Relaxed point defects in Ag2HfS3 (Cmce)

Each is one defect in a periodic cell, named by the atoms that it adds and removes. Nearby atoms may have rearranged, and its site needn't be the most stable one. Unless it was free, the lattice is the bulk crystal's, which may come from another functional.

One Ag vacancy (Ag23Hf12S36), relaxed in r2SCAN:
71
Lattice="11.4691 0 0 -17.2036 -9.9904 0 0 0 -12.7741" pbc="T T T"
Hf -9.594 -9.955 -12.76
Hf -1.831 -3.301 -12.75
Hf -13.328 -9.936 -12.706
Hf -3.808 -6.656 -12.718
Hf 1.889 -3.246 -12.743
S -9.418 -7.773 -11.431
S -2.026 -7.811 -11.386
S -3.676 -4.458 -11.397
S 3.742 -4.439 -11.42
S 2.025 -1.106 -11.42
S 9.503 -1.105 -11.44
S -5.717 -7.38 -11.19
S 0.027 -4.071 -11.193
S 5.768 -0.728 -11.182
Ag 0.011 -6.509 -10.459
Ag -5.67 -9.779 -10.392
Ag 5.766 -3.152 -10.419
Ag -8.57 -9.325 -9.57
Ag -2.84 -6.098 -9.569
Ag -8.574 -5.986 -9.57
Ag -2.837 -2.619 -9.571
Ag 2.897 -2.565 -9.573
Ag -11.471 -9.787 -8.734
Ag -5.689 -6.511 -8.678
Ag 0.028 -3.156 -8.721
S 0.025 -0.734 -7.953
S -11.428 -7.383 -7.949
S -5.704 -4.073 -7.946
S -3.652 -7.815 -7.752
S -7.726 -7.778 -7.707
S -2.001 -4.461 -7.742
S 2.049 -4.443 -7.718
S 3.764 -1.112 -7.72
S 7.762 -1.11 -7.699
Hf -7.551 -9.959 -6.376
Hf -15.287 -9.94 -6.431
Hf -1.868 -6.661 -6.421
Hf -9.597 -6.611 -6.36
Hf -3.847 -3.306 -6.389
Hf 3.902 -3.251 -6.395
S -13.446 -8.811 -5.035
S -9.424 -8.807 -5.038
S -7.721 -5.464 -5.042
S -3.694 -5.471 -5.044
S -1.976 -2.153 -5.049
S 2.032 -2.142 -5.049
S -5.691 -9.192 -4.822
S 0.008 -5.874 -4.81
S 5.769 -2.532 -4.804
Ag -5.711 -6.776 -4.038
Ag 0.031 -3.461 -4.032
Ag 5.77 -0.115 -4.013
Ag -8.573 -7.255 -3.183
Ag -2.835 -7.265 -3.184
Ag -2.841 -3.944 -3.183
Ag 2.895 -3.917 -3.183
Ag 2.896 -0.621 -3.181
Ag 8.633 -0.624 -3.182
Ag -11.434 -6.772 -2.324
Ag -5.709 -3.457 -2.331
Ag 0.024 -0.111 -2.346
S -5.685 -5.87 -1.554
S 0.022 -2.528 -1.561
S -11.454 -9.189 -1.541
S -7.722 -8.803 -1.327
S -3.697 -8.805 -1.331
S -1.983 -5.466 -1.321
S 2.045 -5.46 -1.321
S 3.76 -2.138 -1.313
S 7.768 -2.148 -1.315
Hf -7.548 -6.607 -0.005
